Relaxed crystal structures

NaZnBi (Pnma), relaxed in r2SCAN+rVV10:
{"group": "Pnma", "cell": {"a": 7.908, "b": 4.654, "c": 8.115}, "sites": [["Na", "4c", 0.0006, 0.25, 0.6878], ["Zn", "4c", 0.1549, 0.25, 0.0861], ["Bi", "4c", 0.2906, 0.25, 0.4036]]}

LiCdBi (Pnma), relaxed in r2SCAN+rVV10:
{"group": "Pnma", "cell": {"a": 7.584, "b": 4.607, "c": 8.646}, "sites": [["Li", "4c", 0.0583, 0.25, 0.6835], ["Cd", "4c", 0.1264, 0.25, 0.0537], ["Bi", "4c", 0.229, 0.25, 0.3809]]}

NaHgBi (Pnma), relaxed in r2SCAN+rVV10:
{"group": "Pnma", "cell": {"a": 8.092, "b": 4.851, "c": 8.745}, "sites": [["Na", "4c", 0.0103, 0.25, 0.6984], ["Hg", "4c", 0.1544, 0.25, 0.092], ["Bi", "4c", 0.2726, 0.25, 0.4101]]}

CaAuBi (P63/mmc), relaxed in r2SCAN+rVV10:
{"group": "P6_3/mmc", "cell": {"a": 4.769, "c": 8.137}, "sites": [["Ca", "2a", 0, 0, 0], ["Au", "2c", "1/3", "2/3", 0.25], ["Bi", "2d", "1/3", "2/3", 0.75]]}

CaAgBi (Pnma), relaxed in r2SCAN+rVV10:
{"group": "Pnma", "cell": {"a": 7.821, "b": 4.634, "c": 8.641}, "sites": [["Ca", "4c", 0.0269, 0.25, 0.6955], ["Ag", "4c", 0.1278, 0.25, 0.0603], ["Bi", "4c", 0.2497, 0.25, 0.3828]]}

In2BiSb (Cmmm), relaxed in r2SCAN+rVV10:
{"group": "Cmmm", "cell": {"a": 11.384, "b": 11.473, "c": 4.69}, "sites": [["In", "4g", 0.1807, 0, 0], ["In", "4j", 0, 0.3276, 0.5], ["Sb", "4h", 0.3188, 0, 0.5], ["Bi", "4i", 0, 0.1817, 0]]}

InSn2Bi (Pmmn), relaxed in r2SCAN+rVV10:
{"group": "Pmmn", "origin": 2, "cell": {"a": 9.383, "b": 4.677, "c": 6.664}, "sites": [["In", "2b", 0.25, 0.75, 0.6221], ["Sn", "4f", 0.9896, 0.25, 0.1209], ["Bi", "2a", 0.25, 0.25, 0.363]]}

NaCdBi (Pnma), relaxed in r2SCAN:
{"group": "Pnma", "cell": {"a": 8.129, "b": 4.826, "c": 8.812}, "sites": [["Na", "4c", 0.0188, 0.25, 0.6809], ["Cd", "4c", 0.1438, 0.25, 0.0723], ["Bi", "4c", 0.2706, 0.25, 0.3906]]}

NaCdBi (P63mc), relaxed in r2SCAN+rVV10:
{"group": "P6_3mc", "cell": {"a": 4.922, "c": 7.859}, "sites": [["Na", "2a", 0, 0, 0], ["Cd", "2b", "1/3", "2/3", 0.1852], ["Bi", "2b", "1/3", "2/3", 0.7959]]}

NaCdBi (F-43m), relaxed in r2SCAN+rVV10:
{"group": "F-43m", "cell": {"a": 6.975}, "sites": [["Na", "4a", 0, 0, 0], ["Cd", "4c", 0.25, 0.25, 0.25], ["Bi", "4b", 0.5, 0.5, 0.5]]}

NaCdBi (P4/nmm), relaxed in r2SCAN+rVV10:
{"group": "P4/nmm", "origin": 2, "cell": {"a": 4.679, "c": 7.772}, "sites": [["Na", "2c", 0.25, 0.25, 0.6646], ["Cd", "2a", 0.75, 0.25, 0], ["Bi", "2c", 0.25, 0.25, 0.2464]]}
